Relaxed structures from a DFT study of these cases:
- Hf on Zn's site with added H near the interface of amorphous HfO2 on amorphous InGaZn4O7
- Hf on Zn's site near the interface of amorphous HfO2 on amorphous InGaZn4O7

They can include metastable forms and reference structures, such as a clean host or a free molecule. Learned potentials proposed many of the starting structures, and made any amorphous part.

A periodic cell (Ga11HHf41In11O157Zn43, charge +3), relaxed in r2SCAN:
264
Lattice="11 0 0 0 11 0 0 0 26.5684" pbc="T T T"
O 4.43 8.622 0.046
O 2.976 6.469 0.599
O 10.973 7.138 0.586
In 1.472 2.58 0.825
O 6.791 8.99 0.883
O 9.709 9.512 0.928
Zn 0.096 10.852 1.015
Zn 7.314 7.12 1.092
Zn 2.826 8.4 1.249
O 1.87 10.029 1.22
O 6.149 5.563 1.318
Zn 5.869 1.817 1.444
O 1.326 4.53 1.467
O 5.162 10.996 1.514
In 7.974 10.544 1.587
Zn 4.372 5.981 1.923
O 10.826 1.615 2.011
Zn 3.295 0.074 2.084
Zn 10.13 7.936 2.192
O 7.749 1.467 2.324
Zn 5.526 9.184 2.418
O 2.579 1.864 2.471
O 5.337 3.261 2.609
O 8.857 4.142 2.655
Zn 6.885 4.356 2.668
O 4.2 7.861 2.721
Ga 9.261 2.38 2.752
O 8.384 7.26 2.792
Zn 1.431 5.209 3.219
O 3.399 5.497 3.648
O 6.995 9.964 3.574
Zn 0.937 1.842 3.7
In 3.667 3.223 3.735
O 0.053 6.481 3.722
O 10.203 9.163 3.954
O 3.896 10.547 3.968
In 8.975 5.696 4.107
Zn 5.694 0.205 4.363
Ga 3.66 7.223 4.389
Zn 8.12 8.647 4.405
O 9.894 1.88 4.506
O 1.662 3.544 4.454
O 7.027 4.831 4.614
O 2.135 8.331 4.642
Zn 10.032 10.945 4.698
Ga 0.341 7.944 4.809
O 1.198 0.305 5.087
O 4.923 2.036 5.052
Ga 2.664 10.05 5.176
Zn 6.296 3.305 5.436
O 8.108 7.18 5.673
O 4.937 7.416 5.67
Zn 0.859 4.634 5.896
O 9.892 4.926 5.885
Zn 6.376 6.139 5.953
Zn 9.44 3.018 6.095
O 8.802 10.439 6.119
O 5.922 10.823 6.384
Ga 1.08 1.335 6.637
O 10.894 7.903 6.593
O 2.071 5.927 6.698
Zn 5.243 8.992 6.746
Zn 4.549 1.227 6.766
O 7.664 2.392 6.776
O 0.322 2.959 6.95
O 5.318 4.523 6.863
O 3.285 9.641 6.892
Ga 7.572 0.48 6.977
Zn 3.556 4.947 7.252
In 9.307 6.528 7.299
Zn 10.036 9.555 7.335
O 2.734 1.189 7.448
O 0.052 0.238 7.725
Zn 1.427 7.317 7.886
O 7.648 5.428 8.093
In 6.556 3.602 8.407
O 6.125 8.239 8.396
O 5.147 2.02 8.496
Ga 2.533 10.401 8.465
Zn 0.631 3.945 8.667
O 10.806 5.753 8.709
O 9.183 8.399 8.743
O 7.529 0.207 8.807
O 2.612 4.109 8.897
O 1.291 9.019 8.859
Zn 3.225 2.274 9.165
Ga 0.132 0.967 9.415
Zn 4.513 8.304 9.465
Zn 5.626 0.527 9.597
O 4.086 10.257 9.614
In 6.741 6.435 9.652
O 1.927 0.716 9.848
O 10.721 2.669 9.808
O 3.003 7.197 9.871
In 7.518 9.323 9.88
O 5.386 4.842 10.015
In 10.669 8.993 10.233
O 7.341 3.048 10.44
Ga 10.261 5.874 10.45
O 9.955 10.978 10.393
Zn 8.147 1.257 10.536
In 3.401 5.245 10.515
O 8.441 6.099 10.904
O 6.054 7.959 10.959
O 3.945 2.183 11.064
O 0.387 7.204 11.099
O 6.661 10.952 11.194
H 4.72 9.36 11.33
Zn 5.611 3.262 11.41
O 8.87 8.904 11.517
In 3.139 0.143 11.574
Zn 8.416 4.209 11.639
O 10.419 4.526 11.695
Zn 10.751 2.582 11.769
Hf 2.214 7.864 11.768
O 1.508 9.742 11.902
O 4.085 9.17 12.04
O 2.171 4.646 12.126
Zn 2.604 2.779 12.323
O 3.872 6.569 12.348
Zn 9.368 10.641 12.317
O 9.075 1.603 12.365
Zn 8.414 7.347 12.569
Ga 5.242 7.733 12.751
O 1.068 1.694 12.9
Zn 0.474 5.449 13.124
Zn 6.309 10.956 13.117
O 5.204 3.96 13.183
O 4.325 0.534 13.353
O 6.723 6.959 13.499
O 8.266 4.132 13.57
O 1.544 7.236 13.559
Zn 3.549 5.039 13.65
O 9.735 6.603 13.834
Zn 1 10.815 13.771
O 10.224 9.931 13.875
O 6.693 1.725 13.965
Ga 8.421 2.329 14.014
Zn 6.55 5.014 14.046
O 3.027 2.94 14.27
Zn 10.828 8.121 14.333
O 7.207 9.652 14.271
O 10.975 4.204 14.621
O 4.646 8.277 14.581
Hf 4.918 2.263 14.747
O 2.232 9.691 14.844
Zn 4.134 10.248 14.874
Hf 1.19 2.641 15.013
O 9.495 1.502 15.258
Hf 9.335 5.226 15.362
O 3.088 5.7 15.412
Hf 2.627 7.676 15.396
Hf 8.823 10.279 15.437
O 1.091 0.81 15.597
Hf 6.613 7.835 15.58
O 7.346 5.867 15.669
O 5.15 3.796 16.026
O 4.783 0.727 16.095
O 0.733 7.698 16.065
O 8.55 8.313 16.097
O 8.261 3.684 16.185
O 7.617 0.447 16.558
O 10.432 9.866 16.585
O 1.915 3.296 16.756
Hf 1.448 10.279 16.923
O 5.394 6.611 16.953
O 5.942 9.128 17.008
O 9.842 5.972 17.122
O 3.035 8.804 17.068
Hf 3.414 4.678 17.186
Hf 8.809 2.042 17.285
Hf 6.678 4.704 17.409
Hf 10.277 7.947 17.526
Hf 5.912 0.101 17.716
O 2.054 0.716 18.103
O 10.296 3.469 18.085
Hf 4.538 7.94 18.194
O 10.26 0.944 18.273
O 3.016 6.304 18.312
O 7.321 2.914 18.353
Hf 0.966 2.3 18.533
O 4.944 4.31 18.495
O 0.626 9.239 18.608
O 7.727 5.842 18.733
O 8.892 8.671 18.906
O 7.557 0.361 19.013
O 4.76 9.912 18.968
O 2.368 3.856 19.144
O 5.151 1.524 19.212
Hf 9.62 5.116 19.197
O 0.239 6.716 19.203
Hf 9.37 10.629 19.628
O 5.682 7.436 19.821
Hf 4.233 3.257 20.098
Hf 1.838 5.681 20.113
Hf 7.724 7.701 20.275
Hf 7.259 2.049 20.376
O 8.702 3.675 20.419
O 0.689 2.014 20.505
Hf 1.178 8.865 20.459
Hf 4.423 0.016 20.58
O 0.001 4.67 20.748
O 2.769 7.564 20.657
O 2.466 10.372 20.667
O 9.042 1.178 20.852
O 9.021 6.412 20.935
O 10.913 10.377 21.043
O 5.931 3.479 21.104
O 3.404 1.719 21.203
O 3.544 4.944 21.216
O 8.383 9.543 21.264
O 6.224 0.551 21.437
Hf 10.09 2.785 21.583
Hf 4.744 7.402 21.682
Hf 1.639 0.805 21.916
O 4.794 9.462 21.866
O 0.011 7.97 22.048
O 6.782 7.977 22.139
O 1.427 5.913 22.329
Hf 10.216 5.932 22.511
O 5.753 5.91 22.647
O 7.841 2.552 22.659
Hf 6.686 10.032 22.684
O 1.677 3.119 22.859
Hf 9.999 9.887 22.903
O 10.85 1.156 22.961
Hf 6.544 4.096 22.997
Hf 2.888 4.564 23.137
O 1.527 9.734 23.061
O 10.316 3.974 23.231
O 8.292 5.499 23.449
O 3.624 7.422 23.371
Hf 1.585 7.691 23.476
O 8.348 10.897 23.547
O 4.62 3.482 23.617
O 2.415 0.952 23.836
O 8.922 8.261 23.77
Hf 7.161 7.104 24.099
O 5.754 0.626 24.237
Hf 0.511 2.471 24.517
O 10.986 6.732 24.505
O 6.149 8.929 24.471
Hf 7.771 1.51 24.634
O 2.466 5.711 24.782
O 10.758 9.756 24.849
Hf 4.09 1.888 24.869
Zn 9.139 4.158 24.929
O 7.189 3.581 24.979
O 9.547 2.118 25.127
Hf 1.857 10.428 25.109
O 5.656 6.118 25.242
O 2.125 8.389 25.318
Hf 3.962 7.142 25.422
O 2.4 2.984 25.516
Hf 9.876 8.124 25.676
O 3.704 0.054 25.798
O 10.993 4.127 25.764
O 8.212 7.032 25.922
Hf 5.6 10.205 26.022
O 0.828 0.957 26.063
O 7.311 0.408 26.309
Zn 5.923 4.409 26.266
O 5.092 2.639 26.408
Hf 1.108 5.685 26.37

A periodic cell (Ga11HHf41In11O157Zn43, charge +3), relaxed in r2SCAN:
264
Lattice="11 0 0 0 11 0 0 0 26.5684" pbc="T T T"
O 4.422 8.617 0.094
O 2.969 6.485 0.639
O 10.964 7.122 0.553
In 1.502 2.534 0.839
O 6.806 8.996 0.884
O 9.74 9.509 0.88
Zn 0.176 10.803 1.039
Zn 7.316 7.121 1.08
O 6.165 5.552 1.307
Zn 2.858 8.396 1.338
Zn 5.892 1.817 1.442
O 5.168 0 1.505
O 1.339 4.496 1.489
O 1.866 9.975 1.521
In 8.015 10.55 1.546
Zn 4.402 5.993 1.937
O 10.87 1.601 2.006
Zn 3.334 0.072 2.165
Zn 10.167 7.944 2.16
O 7.798 1.474 2.273
Zn 5.568 9.212 2.44
O 2.623 1.874 2.5
O 5.392 3.245 2.64
Ga 9.303 2.383 2.725
O 8.885 4.144 2.655
Zn 6.917 4.372 2.67
O 8.418 7.267 2.759
O 4.301 7.841 2.781
Zn 1.49 5.205 3.233
O 7.061 9.998 3.573
Zn 0.974 1.852 3.704
O 3.452 5.494 3.678
O 0.101 6.495 3.675
In 3.717 3.222 3.765
O 10.245 9.179 3.935
O 3.991 10.526 4.012
In 9.018 5.714 4.084
Zn 5.769 0.193 4.431
Zn 8.164 8.643 4.351
O 9.937 1.887 4.484
O 1.713 3.545 4.495
Ga 3.761 7.208 4.451
O 7.058 4.88 4.619
O 2.211 8.311 4.645
Zn 10.068 10.954 4.684
Ga 0.404 7.955 4.757
O 1.266 0.31 5.081
O 4.986 2.014 5.069
Ga 2.718 10.037 5.174
Zn 6.325 3.336 5.401
O 8.204 7.216 5.64
O 5.007 7.42 5.777
Zn 0.907 4.654 5.929
O 9.949 4.94 5.85
Zn 6.468 6.147 6.037
Zn 9.485 3.042 6.053
O 8.897 10.516 6.178
O 5.994 10.824 6.465
Ga 1.164 1.363 6.615
O 0.005 7.909 6.554
O 7.702 2.47 6.745
O 2.124 5.953 6.714
Zn 4.643 1.271 6.817
O 5.272 4.457 6.834
Zn 5.255 8.998 6.891
O 3.286 9.588 6.901
Ga 7.639 0.574 6.964
O 0.351 2.953 6.955
Zn 3.54 4.898 7.302
In 9.383 6.548 7.264
Zn 10.199 9.567 7.289
O 2.806 1.196 7.453
O 0.204 0.223 7.716
Zn 1.67 7.494 7.755
O 7.526 5.588 7.946
In 6.535 3.688 8.392
Ga 2.57 10.452 8.44
O 5.206 2.043 8.55
O 6.161 8.404 8.632
Zn 0.543 3.862 8.712
O 10.612 5.568 8.709
O 9.341 8.401 8.68
O 7.649 0.445 8.82
O 2.542 4.055 8.927
O 1.365 9.053 8.854
Zn 3.275 2.261 9.209
Ga 0.186 0.893 9.426
In 6.717 6.554 9.612
O 4.101 10.375 9.57
Zn 5.714 0.6 9.718
In 7.826 9.515 9.661
O 10.486 2.533 9.795
O 1.948 0.768 9.905
O 3.038 7.184 9.882
Zn 4.491 8.496 9.864
O 5.38 4.939 9.992
Zn 8.544 1.603 10.238
In 10.796 8.957 10.3
O 9.932 10.889 10.3
O 7.338 3.138 10.4
Ga 10.169 5.864 10.436
In 3.362 5.226 10.517
O 8.349 6.122 10.888
O 4.028 2.131 11.078
O 0.38 7.097 11.06
O 6.076 7.992 11.201
O 6.584 10.606 11.152
H 6.267 8.982 11.26
Zn 5.617 3.299 11.396
O 8.869 8.85 11.45
In 3.221 10.97 11.542
Zn 8.334 4.28 11.684
O 10.344 4.5 11.675
Zn 10.747 2.598 11.804
Hf 2.209 7.802 11.8
O 1.365 9.682 11.838
O 3.873 9.01 12.004
O 2.13 4.529 12.1
Zn 9.241 10.618 12.241
O 9.035 1.583 12.273
Zn 2.632 2.655 12.298
O 3.827 6.463 12.389
Zn 8.275 7.382 12.585
O 1.027 1.687 12.908
Ga 5.052 7.761 12.877
Zn 0.44 5.421 13.086
Zn 6.257 10.887 13.072
O 5.19 3.919 13.181
O 4.299 0.457 13.345
O 8.206 4.106 13.59
O 6.59 6.946 13.558
O 1.471 7.181 13.578
Zn 3.492 4.954 13.657
Zn 0.924 10.787 13.718
O 9.631 6.595 13.816
O 10.133 9.924 13.819
O 6.659 1.656 13.895
Ga 8.377 2.284 13.933
Zn 6.483 5.005 14.085
O 7.154 9.596 14.248
O 3.019 2.886 14.26
Zn 10.75 8.106 14.288
O 10.941 4.194 14.6
Hf 4.913 2.231 14.73
O 4.544 8.278 14.661
O 2.129 9.667 14.85
Zn 4.031 10.239 14.896
Hf 1.168 2.633 14.991
O 9.42 1.475 15.208
Hf 9.304 5.217 15.361
O 3.043 5.678 15.407
Hf 2.526 7.644 15.426
Hf 8.757 10.27 15.395
O 1.022 0.811 15.574
Hf 6.563 7.804 15.599
O 7.32 5.851 15.695
O 5.143 3.773 16
O 0.631 7.668 16.049
O 4.74 0.712 16.088
O 8.489 8.303 16.104
O 8.241 3.682 16.196
O 7.561 0.437 16.536
O 10.361 9.858 16.538
O 1.884 3.291 16.743
Hf 1.365 10.292 16.912
O 5.349 6.587 16.965
O 5.878 9.114 17.007
O 9.801 5.963 17.137
O 2.936 8.793 17.096
Hf 3.388 4.659 17.173
Hf 8.771 2.023 17.253
Hf 6.653 4.683 17.413
Hf 10.189 7.954 17.505
Hf 5.874 0.084 17.71
O 2.009 0.724 18.075
O 10.262 3.463 18.082
O 10.227 0.938 18.244
Hf 4.48 7.932 18.192
O 7.287 2.879 18.341
O 2.968 6.282 18.285
Hf 0.931 2.308 18.522
O 4.912 4.277 18.483
O 0.478 9.295 18.608
O 7.687 5.819 18.746
O 8.808 8.66 18.891
O 7.529 0.328 18.997
O 4.723 9.896 18.964
O 2.338 3.844 19.143
O 5.122 1.504 19.208
Hf 9.585 5.107 19.198
O 0.229 6.756 19.225
Hf 9.358 10.605 19.595
O 5.641 7.425 19.811
Hf 4.203 3.245 20.096
Hf 1.814 5.676 20.101
Hf 7.681 7.689 20.278
Hf 7.229 2.016 20.354
O 8.666 3.659 20.403
Hf 1.127 8.83 20.421
O 0.654 2.014 20.499
O 2.751 7.566 20.609
O 2.418 10.355 20.586
Hf 4.38 10.996 20.569
O 10.971 4.666 20.742
O 9.017 1.151 20.829
O 8.994 6.407 20.931
O 10.889 10.366 21.035
O 5.906 3.447 21.1
O 3.358 1.701 21.178
O 3.542 4.967 21.189
O 8.362 9.524 21.258
O 6.188 0.529 21.427
Hf 10.043 2.766 21.579
Hf 4.707 7.386 21.669
Hf 1.603 0.768 21.865
O 4.732 9.451 21.875
O 10.977 7.98 22.043
O 6.731 7.982 22.137
O 1.407 5.931 22.313
Hf 10.201 5.917 22.498
O 7.843 2.538 22.646
O 5.742 5.892 22.63
Hf 6.622 10.031 22.7
O 10.846 1.157 22.948
O 1.698 3.198 22.907
Hf 9.925 9.871 22.856
Hf 6.539 4.081 22.98
O 1.601 9.725 22.992
Hf 2.916 4.63 23.138
O 10.299 3.96 23.221
O 8.272 5.489 23.44
O 3.581 7.329 23.354
Hf 1.549 7.701 23.467
O 8.306 10.886 23.537
O 4.615 3.484 23.622
O 2.409 0.982 23.779
O 8.868 8.257 23.759
Hf 7.125 7.087 24.088
O 5.731 0.608 24.228
Hf 0.522 2.475 24.506
O 10.963 6.723 24.479
O 6.083 8.903 24.48
Hf 7.766 1.507 24.631
O 2.453 5.695 24.831
O 10.78 9.696 24.754
Hf 4.08 1.888 24.862
Zn 9.134 4.148 24.921
O 7.181 3.571 24.965
Hf 1.852 10.438 24.996
O 9.547 2.101 25.112
O 5.619 6.114 25.24
O 2.149 8.42 25.289
Hf 3.932 7.158 25.441
O 2.394 2.944 25.553
Hf 9.861 8.107 25.644
O 3.669 0.035 25.777
O 10.983 4.113 25.763
O 8.196 7.015 25.903
O 0.84 0.897 26.049
Hf 5.574 10.2 26.034
O 7.298 0.398 26.29
Zn 5.912 4.404 26.253
O 5.093 2.626 26.405
Hf 1.103 5.649 26.403

A periodic cell (Ga11HHf41In11O157Zn43, charge +3), relaxed in r2SCAN:
264
Lattice="11 0 0 0 11 0 0 0 26.5684" pbc="T T T"
O 4.385 8.582 0.122
O 10.902 7.121 0.577
O 2.923 6.476 0.659
In 1.545 2.513 0.824
O 6.756 8.978 0.939
O 9.719 9.511 0.89
Zn 7.303 7.116 1.128
Zn 0.187 10.783 1.053
O 6.158 5.545 1.31
Zn 5.877 1.804 1.466
O 1.326 4.461 1.492
Zn 2.861 8.37 1.452
O 5.167 10.982 1.525
O 1.849 9.949 1.592
In 7.985 10.528 1.577
O 10.891 1.591 1.984
Zn 4.402 5.992 1.962
Zn 3.332 0.054 2.179
Zn 10.157 7.948 2.207
O 7.806 1.465 2.263
O 2.655 1.865 2.473
Zn 5.541 9.184 2.546
O 5.402 3.26 2.613
Ga 9.318 2.37 2.719
O 8.91 4.135 2.651
Zn 6.936 4.375 2.695
O 8.414 7.237 2.788
O 4.279 7.795 2.853
Zn 1.48 5.154 3.254
O 3.453 5.427 3.64
O 7.083 9.974 3.608
Zn 0.989 1.827 3.69
O 0.113 6.486 3.658
In 3.746 3.208 3.774
O 10.24 9.155 3.96
O 4.042 10.541 4.014
In 9.072 5.68 4.124
Zn 8.174 8.596 4.382
Zn 5.82 0.214 4.456
O 9.949 1.869 4.472
O 1.731 3.494 4.48
O 7.118 4.869 4.633
Ga 3.69 7.084 4.555
O 2.211 8.318 4.552
Zn 10.086 10.939 4.695
Ga 0.425 7.93 4.77
O 1.293 0.293 5.06
O 5.061 2.039 5.057
Ga 2.744 10.009 5.133
Zn 6.377 3.363 5.477
O 8.296 7.181 5.683
O 5.056 7.387 5.749
O 10.058 4.919 5.883
Zn 1.051 4.64 5.964
Zn 9.556 3.022 6.075
Zn 6.546 6.146 6.089
O 8.974 10.534 6.241
O 2.341 6.04 6.369
O 6.03 10.829 6.473
Ga 1.237 1.332 6.608
O 0.124 7.899 6.577
Zn 4.705 1.312 6.801
O 7.777 2.428 6.807
O 5.384 4.513 6.885
Zn 5.313 8.966 6.859
O 3.272 9.476 6.853
Ga 7.676 0.533 7.03
O 0.417 2.913 6.961
In 9.499 6.519 7.324
Zn 10.269 9.533 7.282
O 2.89 1.153 7.409
Zn 3.741 5.286 7.46
Zn 2.022 7.597 7.584
O 0.386 0.121 7.746
O 7.646 5.548 8.015
In 6.62 3.672 8.425
Ga 2.64 10.441 8.401
O 5.255 2.062 8.538
O 6.331 8.354 8.468
Zn 0.603 3.831 8.73
O 9.476 8.363 8.693
O 10.747 5.569 8.775
O 7.645 0.299 8.9
O 2.579 4.068 8.883
O 3.602 6.84 8.933
O 1.613 8.965 8.946
Zn 3.345 2.314 9.199
Ga 0.293 0.857 9.441
O 4.221 10.325 9.464
Zn 5.754 0.551 9.607
In 6.703 6.472 9.633
Zn 4.537 8.397 9.709
In 7.832 9.304 9.674
O 10.538 2.483 9.782
O 2.066 0.789 9.877
O 5.41 4.824 10.088
Zn 8.624 1.506 10.237
In 10.945 8.929 10.226
O 10.017 10.867 10.288
O 7.42 3.043 10.409
In 3.33 5.364 10.412
Ga 10.334 5.902 10.508
O 8.476 6.1 10.865
O 6.105 7.95 11.006
O 4.1 2.02 11.103
O 0.597 7.13 11.149
H 6.105 9.732 11.28
O 6.467 10.647 11.29
Zn 5.639 3.26 11.374
O 8.945 8.842 11.434
In 3.353 10.946 11.466
Zn 8.424 4.25 11.612
O 10.443 4.46 11.672
Zn 10.741 2.534 11.787
O 3.882 8.952 11.786
O 1.309 9.825 11.771
O 2.236 4.412 11.99
O 3.704 6.536 12.248
O 9.065 1.477 12.323
Zn 2.65 2.551 12.286
Zn 9.389 10.544 12.26
Hf 2.112 8.025 12.356
Zn 8.315 7.352 12.502
Ga 5.121 7.727 12.662
O 1 1.649 12.919
Zn 0.619 5.159 13.085
O 5.199 3.879 13.189
Zn 6.257 10.895 13.296
O 4.294 0.345 13.426
O 6.625 6.918 13.427
O 8.267 4.04 13.524
Zn 3.522 4.916 13.477
Zn 0.981 10.66 13.627
O 1.339 6.818 13.802
Zn 6.556 4.988 13.941
O 9.53 6.568 13.857
O 10.183 9.831 13.913
O 6.692 1.68 13.978
Ga 8.445 2.239 13.976
O 2.259 9.097 14.118
O 2.947 2.773 14.273
O 7.247 9.575 14.279
Zn 10.7 7.966 14.419
O 10.959 4.049 14.598
O 4.644 8.146 14.573
Hf 4.868 2.228 14.72
Zn 3.93 10.087 14.942
Hf 1.081 2.393 14.99
O 9.641 1.518 15.246
O 3.116 5.518 15.232
Hf 9.32 5.134 15.286
O 1.336 0.442 15.434
Hf 2.572 7.463 15.513
Hf 6.642 7.8 15.475
Hf 8.845 10.25 15.463
O 7.324 5.805 15.576
O 4.721 0.751 16.091
O 5.046 3.742 16.063
O 0.708 7.923 16.148
O 8.566 8.3 16.115
O 8.18 3.638 16.15
O 7.589 0.511 16.459
O 1.801 3.189 16.725
O 3.096 9.171 16.721
O 10.304 9.946 16.807
O 5.936 9.198 16.911
Hf 3.307 4.627 17.036
O 9.798 5.969 17.033
O 5.597 6.695 16.965
Hf 1.353 10.271 17.099
Hf 8.71 2.06 17.305
Hf 6.602 4.767 17.337
O 3.016 6.646 17.508
Hf 5.865 0.149 17.629
Hf 10.207 7.9 17.567
Hf 4.57 8.056 18.015
O 10.188 3.52 18.106
O 1.907 0.775 18.18
O 10.196 1.027 18.331
O 7.235 2.989 18.348
O 4.792 4.489 18.455
Hf 0.848 2.397 18.575
O 7.666 5.881 18.717
O 0.662 9.105 18.709
O 7.523 0.443 18.923
O 8.843 8.664 18.941
O 4.686 9.992 18.891
O 2.223 4.052 19.101
O 5.109 1.601 19.182
Hf 9.489 5.115 19.212
O 0.122 6.557 19.181
Hf 9.283 10.645 19.615
O 5.536 7.502 19.751
Hf 4.163 3.372 20.055
Hf 7.147 2.075 20.332
Hf 7.607 7.709 20.26
O 8.572 3.671 20.437
Hf 1.566 5.606 20.351
Hf 4.34 0.094 20.512
O 0.537 2.123 20.547
O 2.629 7.449 20.624
Hf 1.169 8.917 20.598
O 2.395 10.464 20.653
O 8.909 1.163 20.873
O 10.791 4.687 20.889
O 8.869 6.427 20.98
O 10.8 10.394 21.039
O 3.283 1.819 21.065
O 5.837 3.506 21.1
O 8.248 9.558 21.24
O 3.386 4.881 21.295
O 6.116 0.583 21.417
Hf 9.889 2.78 21.67
Hf 4.627 7.406 21.652
O 4.678 9.482 21.796
Hf 1.558 0.919 21.879
O 10.939 7.904 22.043
O 6.649 7.995 22.131
O 1.302 5.825 22.447
O 5.667 5.902 22.586
Hf 10.024 5.958 22.609
O 7.777 2.565 22.68
Hf 6.54 10.049 22.668
O 1.571 3.054 22.898
O 1.501 9.631 22.943
Hf 9.871 9.859 22.87
O 10.793 1.123 23.015
Hf 6.454 4.102 23.012
Hf 2.796 4.492 23.239
O 10.185 3.962 23.321
O 3.529 7.362 23.36
O 8.153 5.48 23.484
Hf 1.486 7.628 23.52
O 8.245 10.864 23.544
O 4.553 3.456 23.64
O 2.545 0.855 23.683
O 8.852 8.187 23.717
Hf 7.033 7.115 24.094
O 5.686 0.611 24.228
O 10.886 6.706 24.544
O 6.035 8.925 24.476
Hf 0.376 2.476 24.576
Hf 7.686 1.476 24.657
O 10.726 9.684 24.753
Hf 4.065 1.828 24.873
O 2.377 5.701 24.853
Hf 1.825 10.418 24.931
O 7.113 3.553 25.004
Zn 9.033 4.133 25.023
O 9.456 2.07 25.199
O 5.551 6.086 25.215
O 2.102 8.425 25.3
O 2.328 2.948 25.453
Hf 3.871 7.144 25.465
Hf 9.801 8.114 25.683
O 3.615 0.007 25.814
O 10.899 4.112 25.824
O 8.116 7.06 25.903
O 0.837 0.879 26.013
Hf 5.526 10.163 26.094
O 7.256 0.354 26.297
Zn 5.857 4.386 26.3
O 5.028 2.6 26.426
Hf 1.046 5.648 26.457
